Relaxed point defects in Zn2Sn2SbP3 (C2)

Each is one defect in a periodic cell, named by the atoms that it adds and removes. Nearby atoms may have rearranged, and its site needn't be the most stable one. Unless it was free, the lattice is the bulk crystal's, which may come from another functional.

One interstitial F atom (FP18Sb6Sn12Zn12, charge +1), loosely relaxed in HSE06:
49
Lattice="3.886 -8.6753 5.1862 3.886 8.6753 5.1862 -5.1873 0 10.375" pbc="T T T"
P 1.179 -4.095 3.945
P 1.295 1.582 3.985
Zn -0.46 0.043 4.495
Sb 3.378 -6.97 5.351
Zn 1.795 -2.845 5.904
Zn 1.799 2.912 5.934
P 0.064 -1.305 6.412
Sn 4.597 0.22 7.2
Sn 4.495 6.059 7.178
Sn 4.535 -5.461 7.351
P 2.555 -4.022 7.833
P 2.678 1.695 7.781
P 2.559 7.483 7.828
Sn 0.781 0.181 8.331
Sn 0.657 -5.552 8.387
Sn 0.64 5.972 8.389
P 5.153 -1.381 9.092
P -1.155 1.533 9.144
P -1.317 -4.188 9.177
Zn -2.752 -0.177 9.57
Zn 3.399 -2.882 9.73
Zn 3.403 2.938 9.662
Sb 1.329 -7.289 10.388
Sb 1.322 -1.508 10.419
Sb 1.302 4.259 10.415
Zn -0.785 -2.879 11.133
Zn 5.566 -0.22 11.092
Zn -0.784 2.871 11.108
P 3.934 -4.223 11.636
P -2.552 -1.297 11.629
P 4.008 1.612 11.583
Sn 1.978 -5.614 12.447
Sn 2.002 0.227 12.41
Sn 1.988 5.994 12.408
P 0.026 -4.116 13.012
P 0.054 1.703 12.991
P 0.015 7.449 12.969
Sn -2.071 -5.412 13.461
Sn -1.904 0.236 13.547
Sn -1.913 5.946 13.529
P 2.573 -1.301 14.356
F 0.007 -7.16 14.876
Zn 0.814 -2.854 14.861
Zn 0.834 2.921 14.872
Sb -1.284 -1.503 15.568
Sb -1.283 4.26 15.582
Zn 3.13 0.027 16.29
P 1.343 -4.238 16.764
P 1.381 1.586 16.8

One interstitial F atom (FP18Sb6Sn12Zn12, charge -1), relaxed in HSE06:
49
Lattice="3.886 -8.6753 5.1862 3.886 8.6753 5.1862 -5.1873 0 10.375" pbc="T T T"
P 1.243 -4.219 3.957
P 1.208 1.56 4.034
Zn -0.522 -0.006 4.493
Sb 3.838 -7.307 5.153
Zn 1.801 -2.892 5.897
Zn 1.761 2.902 5.92
P 0.03 -1.351 6.406
Sn 4.607 -5.641 7.197
Sn 4.524 0.185 7.186
Sn 4.526 5.962 7.195
P 2.618 -4.131 7.753
P 2.598 1.675 7.784
P 2.588 7.46 7.769
Sn 0.664 -5.573 8.331
Sn 0.651 0.19 8.324
Sn 0.655 5.973 8.358
P -1.312 -4.216 9.146
P 5.122 -1.32 9.145
P -1.301 1.561 9.108
Zn 3.375 -2.894 9.634
Zn -3.079 0.02 9.691
Zn 3.392 2.895 9.669
Sb 1.264 -7.296 10.365
Sb 1.29 -1.51 10.376
Sb 1.274 4.241 10.382
Zn -0.802 -2.909 11.095
Zn 5.653 0.006 11.074
Zn -0.869 2.867 11.131
P 3.911 -4.201 11.593
P -2.562 -1.39 11.596
P 3.923 1.564 11.599
F -2.603 1.605 11.788
Sn 1.95 -5.59 12.387
Sn 1.965 0.198 12.412
Sn 1.934 5.973 12.397
P 0.002 -4.119 12.978
P 0.065 1.674 13.008
P 0.003 7.47 12.973
Sn -1.971 -5.582 13.531
Sn -2 0.281 13.452
Sn -1.961 6.014 13.536
P 2.566 -1.334 14.335
Zn 0.775 -2.845 14.851
Zn 0.833 2.903 14.861
Sb -1.335 -1.478 15.501
Sb -1.316 4.253 15.538
Zn 3.064 0.002 16.278
P 1.324 -4.138 16.782
P 1.316 1.563 16.789

One interstitial F atom (FP18Sb6Sn12Zn12, atomic moments summing to 0.6 μB), loosely relaxed in HSE06:
49
Lattice="3.886 -8.6753 5.1862 3.886 8.6753 5.1862 -5.1873 0 10.375" pbc="T T T"
P 1.227 -4.208 3.967
P 1.205 1.573 4.039
Zn -0.515 -0.01 4.483
Sb 3.837 -7.31 5.158
Sb 3.868 4.248 5.161
Zn 1.796 -2.901 5.905
Zn 1.752 2.898 5.929
P 0.041 -1.339 6.395
Sn 4.614 -5.642 7.194
Sn 4.532 0.187 7.185
Sn 4.529 5.957 7.189
P 2.623 -4.125 7.753
P 2.593 1.676 7.783
P 2.589 7.458 7.772
Sn 0.664 -5.573 8.332
Sn 0.645 0.185 8.329
Sn 0.641 5.975 8.359
P 5.116 -1.314 9.147
P -1.307 1.571 9.111
P -1.313 -4.208 9.15
Zn 3.38 -2.899 9.63
Zn -3.071 0.009 9.688
Zn 3.396 2.878 9.661
Sb 1.267 -7.294 10.363
Sb 1.289 -1.512 10.377
Sb 1.271 4.242 10.384
Zn -0.805 -2.92 11.102
Zn 5.648 -0.011 11.082
Zn -0.879 2.85 11.139
P 3.913 -4.191 11.589
P -2.555 -1.385 11.59
P 3.937 1.574 11.59
F -2.611 1.602 11.792
Sn 1.953 -5.591 12.383
Sn 1.974 0.195 12.403
Sn 1.945 5.975 12.398
P -0.004 -4.12 12.98
P 0.07 1.676 13.005
P 0.006 7.475 12.973
Sn -1.984 -5.585 13.538
Sn -2.004 0.276 13.453
Sn -1.959 6.012 13.54
P 2.555 -1.319 14.342
Zn 0.779 -2.854 14.841
Zn 0.839 2.901 14.853
Sb -1.335 -1.476 15.504
Zn 3.061 -0.001 16.285
P 1.333 -4.125 16.772
P 1.322 1.575 16.781
